Relaxed structures: amorphous Si50Zr50 oxynitride with 25% N

A learned potential made each cell by melting and quenching, and DFT then relaxed it at 0 K.

A cell of the glass, with its volume free (N16O48Si18Zr18), relaxed in r2SCAN+rVV10:
100
Lattice="10.966 0 0 0 10.966 0 0 0 10.966" pbc="T T T"
O 7.713 6.688 0.262
O 4.328 6.083 0.443
O 2.61 3.631 0.635
Si 1.01 3.884 0.748
N 1.381 8.617 0.681
Si 10.687 8.555 0.686
Zr 2.373 10.462 0.77
N 6.043 0.266 0.944
Zr 2.53 6.845 0.94
N 8.451 1.318 0.962
Si 7.787 5.231 0.994
Zr 10.411 0.955 1.174
Si 4.985 1.628 1.175
N 0.913 5.514 1.195
Zr 6.229 9.149 1.153
O 9.328 4.977 1.407
O 10.024 9.878 1.418
O 3.538 1.057 1.483
O 0.359 2.799 1.796
O 10.082 7.51 1.833
O 4.347 8.846 1.862
Si 10.48 5.929 2.052
O 5.719 2.432 2.415
O 6.923 5.196 2.355
O 1.163 0.296 2.601
Zr 7.388 1.109 2.742
O 2.574 7.277 2.888
N 7.396 9.544 2.923
Si 3.622 8.41 3.311
N 9.576 0.991 3.398
O 4.175 5.073 3.432
Zr 9.559 9.504 3.522
O 10.595 5.679 3.626
Zr 0.54 2.125 3.734
Zr 6.021 4.295 3.848
O 2.967 9.818 3.791
O 1.768 3.761 3.959
Si 1.548 10.517 4.076
O 5.828 0.045 4.271
O 0.401 9.439 4.372
N 7.195 2.546 4.517
Si 3.197 4.352 4.482
O 4.591 7.923 4.487
O 9.113 7.848 4.596
Si 6.918 9.796 4.578
O 4.332 3.219 4.949
O 10.315 3.144 4.996
N 1.521 0.903 5.101
Zr 0.329 4.958 5.295
N 8.442 10.489 5.307
Zr 8.84 1.756 5.356
Zr 5.21 1.466 5.548
O 2.478 5.329 5.625
O 6.169 5.502 5.668
Si 9.475 7.166 5.989
N 6.677 8.852 5.99
O 8.982 5.578 6.072
O 0.12 6.894 6.291
Zr 5.097 7.514 6.358
O 3.728 0.626 6.508
Si 2.256 1.332 6.59
Si 8.118 9.489 6.711
O 2.572 2.916 6.826
O 6.491 1.323 6.977
O 0.396 4.151 7.199
Zr 7.339 5.221 7.307
N 9.071 8.191 7.34
O 8.903 2.032 7.436
O 4 6.175 7.574
Zr 2.486 4.767 7.695
O 4.315 8.781 7.74
O 1.36 0.762 7.844
Si 7.691 1.12 8.039
O 1.684 8.902 8.044
O 8.013 10.471 8.031
O 6.517 6.85 8.14
Zr 0.195 7.729 8.318
O 6.445 3.895 8.539
O 8.842 5.834 8.815
Si 3.127 9.091 8.809
Zr 10.47 4.614 8.892
N 1.001 5.972 8.907
Si 1.937 0.78 9.372
O 2.678 2.237 9.425
O 3.714 4.547 9.353
N 7.226 1.53 9.594
Zr 4.75 6.573 9.556
Zr 7.924 7.811 9.569
N 3.093 10.509 9.724
O 3.216 7.801 9.877
Si 6.519 3.072 9.954
O 10.027 8.208 10.152
Si 3.531 3.258 10.326
O 5.976 8.167 10.261
O 0.175 3.503 10.368
N 0.896 0.585 10.713
O 7.792 9.815 10.673
N 5.053 2.689 10.77
Si 7.454 0.447 10.892
O 7.398 4.042 10.925

A cell of the glass, with its volume free (N16O48Si18Zr18), relaxed in r2SCAN+rVV10:
100
Lattice="10.8162 0 0 0 10.8162 0 0 0 10.8162" pbc="T T T"
O 3.043 0.613 0.089
O 7.281 1.68 0.162
O 4.365 2.835 0.189
O 1.622 2.825 0.37
Zr 0.136 4.091 0.433
Zr 1.011 7.355 0.389
O 8.427 5.771 0.795
N 7.105 8.208 0.845
O 1.894 9.383 0.854
O 4.675 9.377 0.989
O 9.328 0.922 1.367
Zr 5.067 4.461 1.503
Si 7.696 1.141 1.588
O 0.928 5.605 1.59
N 10.44 8.327 1.588
Si 7.505 6.771 1.727
Zr 0.186 10.305 1.67
Si 6.121 9.239 1.798
O 2.534 7.304 1.941
O 6.867 10.672 2.017
O 10.172 3.672 2.179
N 6.172 5.972 2.366
N 3.373 4.83 2.654
Si 2.119 5.909 2.694
Zr 3.386 9.176 2.704
O 7.76 2.177 2.887
O 0.677 1.181 2.982
O 8.409 7.258 3.037
Si 9.673 8.275 3.074
N 5.227 3.114 3.232
N 5.564 8.828 3.325
O 9.497 9.91 3.368
Zr 9.868 2.351 3.492
O 1.472 9.517 3.592
O 3.639 0.139 3.665
Si 3.886 3.878 3.983
Si 6.52 2.466 4.055
O 1.421 6.073 4.186
Zr 5.293 6.797 4.15
O 3.456 7.753 4.211
O 2.74 2.807 4.389
Zr 2.093 0.948 4.45
O 10.446 7.854 4.476
O 6.443 1.002 4.728
O 7.284 3.636 4.933
O 10.342 3.745 4.881
N 4.338 5.09 5.131
Zr 6.49 9.781 5.093
Zr 1.786 8.027 5.223
O 10.073 1.211 5.351
Zr 10.473 5.709 5.375
Zr 10.145 10.022 5.493
N 6.154 7.621 5.759
N 8.348 9.049 5.793
O 1.456 10.21 5.969
N 8.46 5.927 6.149
Si 7.63 4.363 6.379
Si 7.684 7.479 6.428
O 1.678 1.984 6.628
Si 4.571 4.751 6.722
O 0.434 7.201 6.683
O 3.091 8.542 6.73
Zr 10.459 2.764 6.938
O 4.173 3.124 6.899
O 8.515 3.256 7.141
N 6.653 10.381 7.15
N 3.821 0.443 7.18
O 6.201 4.573 7.187
O 0.017 4.787 7.201
Si 2.592 10 7.207
Si 3.098 2.009 7.383
N 9.922 10.172 7.63
Si 8.225 9.747 7.656
Si 5.425 0.34 8.002
N 8.043 8.003 8.084
N 3.955 5.318 8.17
Zr 10.054 6.511 8.358
O 5.73 1.823 8.574
N 1.817 10.045 8.684
O 10.4 2.095 8.787
Si 0.16 9.791 8.945
O 2.991 2.486 8.968
O 8.437 5.502 9.003
Zr 5.042 3.623 9.176
O 5.127 10.097 9.262
O 7.983 10.363 9.32
O 5.222 7.396 9.401
O 10.764 8.211 9.427
Si 3.931 6.403 9.461
Zr 6.702 8.62 9.644
O 2.733 7.482 9.859
Zr 9.045 1.221 9.955
O 0.233 5.742 9.987
Zr 3.3 9.6 10.167
O 10.587 10.631 10.349
Si 8.081 4.753 10.366
O 9.103 3.486 10.52
O 6.517 4.335 10.457
Si 2.948 2.146 10.602
O 4.076 5.34 10.682

A cell of the glass, with its volume free (N16O48Si18Zr18), relaxed in r2SCAN+rVV10:
100
Lattice="10.8106 0 0 0 10.8106 0 0 0 10.8106" pbc="T T T"
O 5.087 10.244 0.232
Si 10.621 1.949 0.318
O 9.219 2.769 0.352
O 8.244 7.147 0.372
Zr 1.381 7.927 0.427
O 3.428 1.201 0.514
O 7.341 4.483 0.668
O 10.252 8.682 0.719
O 0.912 2.995 0.916
N 2.084 9.776 1.104
Si 3.661 10.498 1.064
O 10.54 0.541 1.198
O 4.605 7.966 1.311
Si 8.351 3.517 1.503
Si 9.05 7.864 1.555
O 4.698 3.488 1.735
Zr 0.398 5.186 1.947
Zr 2.778 2.786 2.006
Si 0.916 10.631 2.085
O 1.53 7.092 2.236
O 7.483 2.426 2.28
O 8.087 8.854 2.384
O 9.385 4.272 2.533
N 9.873 6.821 2.581
O 4.049 10.415 2.724
N 1.672 1.065 2.965
N 2.022 4.418 2.957
Zr 4.459 8.182 3.231
O 0.207 9.677 3.21
Zr 5.905 2.711 3.436
O 4.446 6.249 3.486
Si 3.129 0.618 3.774
N 3.906 2.088 3.788
O 6.983 5.822 3.854
Zr 0.488 7.861 3.92
Si 7.793 8.934 3.986
O 6.191 8.534 4.076
O 2.62 8.534 4.199
O 0.31 5.665 4.355
Zr 8.929 5.771 4.386
Si 5.527 5.614 4.476
O 8.055 10.423 4.466
Si 1.665 4.745 4.574
O 8.936 7.954 4.701
O 9.391 1.696 4.771
O 5.219 4.068 4.833
N 6.336 1.61 5.028
Zr 0.503 1.531 5.079
N 2.693 0.216 5.346
Si 7.934 1.016 5.288
O 1.299 3.337 5.293
O 8.247 4.248 5.548
O 2.58 5.773 5.474
Si 2.543 9.359 5.643
Zr 4.37 2.29 6.036
O 5.161 6.245 5.985
N 1.094 8.683 6.334
O 9.58 6.269 6.42
O 3.794 8.834 6.572
O 6.892 8.997 6.564
Si 3.7 5.628 6.657
N 8.071 0.762 6.967
O 0.379 1.432 7.005
N 3.653 4.047 7.127
Zr 8.459 4.813 7.398
Zr 10.36 7.837 7.445
Zr 5.705 7.788 7.497
Si 7.629 10.07 7.565
O 5.507 1.952 7.654
O 2.981 1.748 7.839
O 7.174 6.46 7.889
O 3.759 6.705 7.876
O 9.267 2.99 8.028
O 1.087 6.489 8.231
N 9.014 9.248 8.216
Si 10.747 2.314 8.282
Zr 2.506 8.374 8.253
Si 2.748 3.305 8.359
Zr 7.319 1.974 8.551
N 1.039 3.702 8.631
N 6.386 10.55 8.711
O 7.024 4.059 8.838
O 3.358 10.019 8.937
O 9.647 5.533 9.028
Zr 4.394 0.916 9.203
Si 0.458 5.298 9.166
O 0.654 8.755 9.276
N 10.611 1.227 9.591
N 5.897 8.084 9.695
O 3.624 3.26 9.756
Zr 9.825 10.024 9.942
Zr 7.203 6.062 9.963
O 6.087 1.882 10.205
O 3.092 7.577 10.167
Si 6.426 9.683 10.169
N 5.208 5.74 10.467
Si 4.668 7.292 10.638
Zr 5.386 3.732 10.726
O 7.919 9.989 10.739
O 0.792 5.741 10.752

A cell of the glass, with its volume free (N16O48Si18Zr18), relaxed in r2SCAN+rVV10:
100
Lattice="10.9289 0 0 0 10.9289 0 0 0 10.9289" pbc="T T T"
Zr 2.594 6.786 0.026
O 4.089 0.664 0.145
N 8.321 2.145 0.204
O 6.535 10.515 0.193
Si 2.781 1.674 0.44
O 0.435 6.147 0.368
Si 0.625 10.491 0.42
O 9.922 10.453 0.446
O 1.016 9.016 1.031
N 1.42 0.867 1.092
Zr 8.215 9.778 1.198
Zr 4.774 9.949 1.162
O 8.405 4.586 1.409
Zr 4.742 4.059 1.525
N 3.052 2.889 1.614
O 0.076 3.589 1.934
O 2.282 6.987 1.992
O 6.282 8.697 1.965
Zr 10.075 5.277 2.088
Zr 8.178 2.768 2.273
Si 1.741 8.455 2.38
N 6.126 2.83 2.492
O 7.638 0.337 2.571
O 3.125 9.346 2.675
Zr 1.259 2.237 2.776
N 8.709 8.504 2.887
N 4.615 0.401 3.015
O 4.573 5.463 2.953
Si 7.082 8.209 3.281
O 9.957 1.536 3.361
Si 5.244 1.894 3.611
N 0.65 8.723 3.629
O 10.224 6.444 3.673
O 8.955 4.081 3.804
O 6.667 6.767 3.81
Si 3.322 10.606 3.758
O 1.873 0.385 3.931
Si 10.047 8.021 3.931
Si 7.164 0.055 4.08
Si 5.14 6.258 4.223
O 6.655 9.435 4.433
O 4.243 2.792 4.519
O 1.376 3.052 4.584
O 6.356 1.288 4.712
O 4.297 7.535 4.758
Si 9.657 1.167 4.895
O 8.482 10.926 5.049
Zr 1.144 9.732 5.348
O 3.329 9.933 5.301
Si 9.158 4.032 5.415
O 5.355 5.273 5.539
N 9.814 8.504 5.584
O 10.831 0.416 5.703
O 9.097 2.41 5.767
O 10.627 4.529 5.922
Si 1 3.533 6.062
Zr 4.206 3.684 6.307
O 8.049 4.818 6.272
O 6.413 7.741 6.276
O 1.323 7.555 6.367
Zr 4.614 8.681 6.442
Zr 7.969 9.134 6.43
N 2.31 4.38 6.827
O 4.366 1.944 7.193
Zr 6.721 5.961 7.155
N 0.729 2.357 7.261
O 0.818 9.77 7.396
Zr 10.553 8.045 7.476
Zr 2.256 6.332 7.644
O 4.022 7.253 7.592
O 6.169 9.901 7.596
N 8.454 7.552 7.837
Zr 10.808 0.548 7.911
N 8.983 10.375 7.94
O 5.106 4.685 8.092
O 0.029 6.225 8.439
O 3.481 10.092 8.379
Zr 4.23 1.043 8.872
O 8.188 3.216 8.941
Zr 1.371 3.381 8.922
Zr 7.297 10.442 9.123
O 6.32 1.378 9.235
O 1.849 7.888 9.174
N 6.6 6.294 9.279
Si 7.96 7.247 9.449
O 2.162 5.258 9.453
Si 2.596 9.315 9.54
O 10.604 1.778 9.582
N 2.709 2.157 9.708
Si 5.466 5.113 9.694
O 1.262 10.342 9.806
Si 9.413 2.803 9.985
O 10.436 4.145 9.961
Si 10.523 5.807 9.953
Si 7.036 2.649 10.05
O 7.884 8.688 10.244
O 9.096 6.444 10.304
N 5.853 3.708 10.564
O 4.352 5.688 10.823
N 3.57 8.774 10.835

A cell of the glass, with its volume free (N16O48Si18Zr18), relaxed in r2SCAN+rVV10:
100
Lattice="10.7599 0 0 0 10.7599 0 0 0 10.7599" pbc="T T T"
O 6.763 9.131 0.098
O 7.447 2.479 0.221
N 10.097 8.793 0.187
O 8.421 6.821 0.521
Zr 2.972 9.897 0.478
Si 2.977 3.581 0.633
N 2.624 5.22 0.585
Zr 4.42 6.439 0.661
O 1.414 3.002 0.838
O 0.51 0.634 0.958
Si 9.857 7.333 1.171
O 0.432 6.447 1.288
O 4.475 8.597 1.261
Si 0.089 9.865 1.368
O 5.939 0.175 1.451
O 1.484 9.043 1.516
Si 5.96 9.293 1.496
Zr 6.017 3.705 1.69
O 3.266 0.49 1.789
O 3.982 3.046 1.762
Si 0.674 1.972 1.856
Si 1.732 5.778 1.932
N 5.728 5.7 2.123
O 9.991 2.559 2.213
Zr 7.593 6.559 2.612
O 2.927 6.74 2.581
O 9.419 7.435 2.725
O 10.016 10.126 2.721
O 7.952 4.136 2.777
N 6.732 8.513 2.772
O 1.341 4.713 3.077
O 1.574 1.92 3.24
Si 8.996 3.025 3.383
Zr 3.798 1.322 3.475
N 5.657 2.518 3.571
O 8.237 1.553 3.785
O 5.816 10.754 3.924
Si 6.671 1.371 4.233
Si 6.294 9.188 4.269
Zr 3.698 6.742 4.439
Zr 9.483 10.146 4.627
O 9.921 3.399 4.685
Zr 1.478 3.502 4.688
O 7.67 6.494 4.727
O 3.391 2.868 4.899
N 4.952 8.382 4.916
O 3.445 0.016 5.129
O 5.207 5.31 5.168
N 2.401 8.213 5.3
N 7.653 9.528 5.28
O 2.42 5.369 5.49
N 10.164 8.447 5.477
Si 6.773 5.498 5.654
Si 3.696 9.265 5.706
Zr 5.237 3.199 5.818
O 7.235 3.971 5.804
O 6.564 1.471 5.881
O 0.955 2.141 6.132
Si 0.936 8.264 6.156
O 9.463 0.662 6.303
Zr 8.343 7.794 6.434
Zr 9.758 2.861 6.842
Si 2.33 5.776 7.087
O 6.876 6.274 7.082
Zr 7.741 0.208 7.346
N 1.059 6.936 7.277
O 0.972 9.529 7.286
O 3.748 6.533 7.448
N 10.056 4.671 7.488
N 4.027 9.211 7.466
Zr 1.451 0.811 7.686
N 4.866 3.682 7.766
O 7.4 8.963 7.787
O 2.034 4.484 7.943
N 3.439 1.242 7.959
Si 10.438 6.172 8.084
O 5.943 0.428 8.183
N 9.488 7.565 8.242
O 8.289 2.294 8.336
Si 4.411 10.642 8.298
O 0.336 2.174 8.531
Si 4.055 7.783 8.527
Si 4.147 2.576 8.817
Zr 5.872 5.257 8.777
Zr 0.85 8.448 9.182
O 7.595 4.621 9.4
O 8.285 10.628 9.389
Zr 0.802 3.986 9.549
N 5.262 7.118 9.517
O 0.38 6.041 9.562
O 2.777 7.91 9.618
O 1.6 10.278 9.589
Zr 8.229 8.54 9.679
O 2.928 3.081 9.823
Si 8.314 3.218 9.753
O 4.488 10.253 9.877
O 5.152 2.056 9.976
Zr 6.507 0.647 10.342
O 9.778 3.554 10.306
O 5.153 4.626 10.63

A cell of the glass, with its volume free (N16O48Si18Zr18), relaxed in r2SCAN+rVV10:
100
Lattice="10.6553 0 0 0 10.6553 0 0 0 10.6553" pbc="T T T"
N 1.292 7.969 0.124
O 2.727 1.251 0.227
O 8.785 0.955 0.337
O 10.467 2.68 0.378
Zr 5.284 5.058 0.37
O 3.61 3.6 0.623
O 9.657 8.786 0.587
Zr 8.085 7.035 0.755
O 0.504 0.051 0.874
Zr 4.724 1.752 1.051
N 6.224 8.583 1.179
Si 10.164 1.345 1.332
O 6.002 3.406 1.431
Si 0.68 9.063 1.366
Zr 7.534 10.339 1.452
O 9.519 6.101 1.638
Si 2.097 0.702 1.651
O 4.274 6.063 1.814
N 6.765 5.921 2.036
O 2.192 9.7 1.994
O 1.47 4.945 2.235
N 6.207 0.84 2.334
O 0.964 1.797 2.327
O 3.495 1.064 2.525
O 9.208 0.811 2.638
O 8.111 8.674 2.734
O 0.143 8.599 2.831
Zr 5.593 7.483 2.876
Zr 6.765 4.273 3.146
Zr 10.436 5.52 3.288
Zr 2.975 5.616 3.271
O 3.611 7.758 3.369
O 8.653 4.254 3.676
Si 9.415 8.511 3.729
Si 5.941 0.931 3.99
Zr 2.959 9.662 4.024
Si 9.013 0.702 4.29
O 5.426 2.509 4.251
O 3.051 3.619 4.251
O 1.45 6.548 4.264
O 1.67 0.401 4.384
N 5.231 5.122 4.504
O 7.467 1.023 4.61
Zr 1.338 2.343 4.559
N 9.482 7.06 4.552
N 4.927 10.354 4.591
O 9.395 9.85 4.658
O 0.297 4.173 4.801
O 9.892 1.87 4.932
Si 4.505 3.634 5
N 5.801 7.753 5.094
Zr 9.116 3.721 5.743
Si 5.094 6.36 5.782
Si 1.884 7.014 5.777
N 2.211 8.671 5.794
Si 5.543 9.292 5.796
N 3.336 6.143 6.137
O 7.211 3.489 6.238
Si 9.56 7.002 6.231
O 1.734 2.076 6.46
O 6.773 10.047 6.524
O 4.371 3.452 6.594
O 0.534 6.618 6.72
O 0.053 0.083 6.814
N 8.735 5.655 6.945
N 8.93 8.367 7.023
O 4.508 9.16 7.087
Si 2.889 9.127 7.27
N 5.711 6.031 7.364
Si 1.246 0.955 7.521
O 9.887 3.268 7.537
Si 9.714 9.737 7.62
O 2.433 10.55 7.865
O 4.825 1.256 8.052
Si 4.364 2.758 8.117
Zr 7.068 4.213 8.109
Zr 3.748 5.424 8.093
Zr 7.387 7.348 8.161
O 8.709 0.166 8.343
Zr 6.586 0.255 8.29
O 2.608 7.889 8.36
O 2.879 3.251 8.559
Zr 10.111 5.204 8.579
O 7.308 2.183 8.684
O 0.07 9.195 8.787
O 0.711 1.632 8.915
N 5.206 3.953 9.033
N 6.541 8.899 9.146
Zr 9.302 2.105 9.242
O 1.232 4.914 9.439
O 8.692 4.138 9.528
N 9.28 6.928 9.495
O 6.809 6.069 9.902
Si 10.415 8.106 9.916
O 3.666 6.325 9.953
Si 2.818 7.769 9.994
Zr 1.84 3.203 10.336
O 3.893 8.914 10.403
Si 5.494 9.186 10.44
O 5.728 0.225 10.51
